Relaxed crystal structures

Gd2Ni2AlC (Immm), relaxed in r2SCAN:
{"group": "Immm", "cell": {"a": 3.962, "b": 6.154, "c": 8.704}, "sites": [["Gd", "4i", 0, 0, 0.3062], ["Ni", "4g", 0, 0.2117, 0], ["Al", "2b", 0, 0.5, 0.5], ["C", "2d", 0.5, 0, 0.5]]}

Zr2Ni2SnSb (P-4m2), relaxed in r2SCAN:
{"group": "P-4m2", "cell": {"a": 4.321, "c": 6.109}, "sites": [["Sn", "1a", 0, 0, 0], ["Sb", "1c", 0.5, 0.5, 0.5], ["Zr", "1b", 0.5, 0.5, 0], ["Zr", "1d", 0, 0, 0.5], ["Ni", "2g", 0, 0.5, 0.2538]]}

ScZrNi2Sn2 (P-4m2), relaxed in r2SCAN:
{"group": "P-4m2", "cell": {"a": 4.329, "c": 6.139}, "sites": [["Zr", "1a", 0, 0, 0], ["Sc", "1c", 0.5, 0.5, 0.5], ["Sn", "1b", 0.5, 0.5, 0], ["Sn", "1d", 0, 0, 0.5], ["Ni", "2g", 0, 0.5, 0.2456]]}

Sc2Ni2SnSb (P-4m2), relaxed in r2SCAN:
{"group": "P-4m2", "cell": {"a": 4.312, "c": 6.12}, "sites": [["Sn", "1a", 0, 0, 0], ["Sb", "1c", 0.5, 0.5, 0.5], ["Sc", "1b", 0.5, 0.5, 0], ["Sc", "1d", 0, 0, 0.5], ["Ni", "2g", 0, 0.5, 0.2537]]}

Sc2Ni2PbBi (P-4m2), relaxed in r2SCAN:
{"group": "P-4m2", "cell": {"a": 4.391, "c": 6.228}, "sites": [["Pb", "1a", 0, 0, 0], ["Bi", "1c", 0.5, 0.5, 0.5], ["Sc", "1b", 0.5, 0.5, 0], ["Sc", "1d", 0, 0, 0.5], ["Ni", "2g", 0, 0.5, 0.2525]]}

Y2Ni2PbBi (P-4m2), relaxed in r2SCAN:
{"group": "P-4m2", "cell": {"a": 4.564, "c": 6.481}, "sites": [["Pb", "1a", 0, 0, 0], ["Bi", "1c", 0.5, 0.5, 0.5], ["Y", "1b", 0.5, 0.5, 0], ["Y", "1d", 0, 0, 0.5], ["Ni", "2g", 0, 0.5, 0.2515]]}

ScZrNi2Pb2 (P-4m2), relaxed in r2SCAN:
{"group": "P-4m2", "cell": {"a": 4.389, "c": 6.221}, "sites": [["Zr", "1a", 0, 0, 0], ["Sc", "1c", 0.5, 0.5, 0.5], ["Pb", "1b", 0.5, 0.5, 0], ["Pb", "1d", 0, 0, 0.5], ["Ni", "2g", 0, 0.5, 0.2453]]}

ScHfNi2Pb2 (P-4m2), relaxed in r2SCAN:
{"group": "P-4m2", "cell": {"a": 4.379, "c": 6.192}, "sites": [["Hf", "1a", 0, 0, 0], ["Sc", "1c", 0.5, 0.5, 0.5], ["Pb", "1b", 0.5, 0.5, 0], ["Pb", "1d", 0, 0, 0.5], ["Ni", "2g", 0, 0.5, 0.2429]]}

ScZrNi2Pb2 (R3m), relaxed in r2SCAN:
{"group": "R3m", "cell": {"a": 4.386, "c": 21.561}, "sites": [["Zr", "3a", 0, 0, 0], ["Sc", "3a", 0, 0, 0.5024], ["Ni", "3a", 0, 0, 0.1243], ["Ni", "3a", 0, 0, 0.6278], ["Pb", "3a", 0, 0, 0.2502], ["Pb", "3a", 0, 0, 0.752]]}

ScZrNi2Pb2 (P21/m), relaxed in r2SCAN:
{"group": "P2_1/m", "cell": {"a": 6.783, "b": 4.338, "c": 7.671, "beta": 89.47}, "sites": [["Sc", "2e", 1.0073, 0.25, 0.6903], ["Zr", "2e", 0.5069, 0.25, 0.8116], ["Ni", "2e", 0.2816, 0.25, 0.4127], ["Ni", "2e", 0.7564, 0.25, 0.0822], ["Pb", "2e", 0.1734, 0.25, 0.0901], ["Pb", "2e", 0.6865, 0.25, 0.4138]]}

ScZrNi2Pb2 (I-42d), relaxed in r2SCAN:
{"group": "I-42d", "cell": {"a": 6.21, "c": 12.426}, "sites": [["Zr", "4a", 0, 0, 0], ["Sc", "4b", 0, 0, 0.5], ["Ni", "8d", 0.2434, 0.25, 0.125], ["Pb", "8c", 0, 0, 0.2526]]}
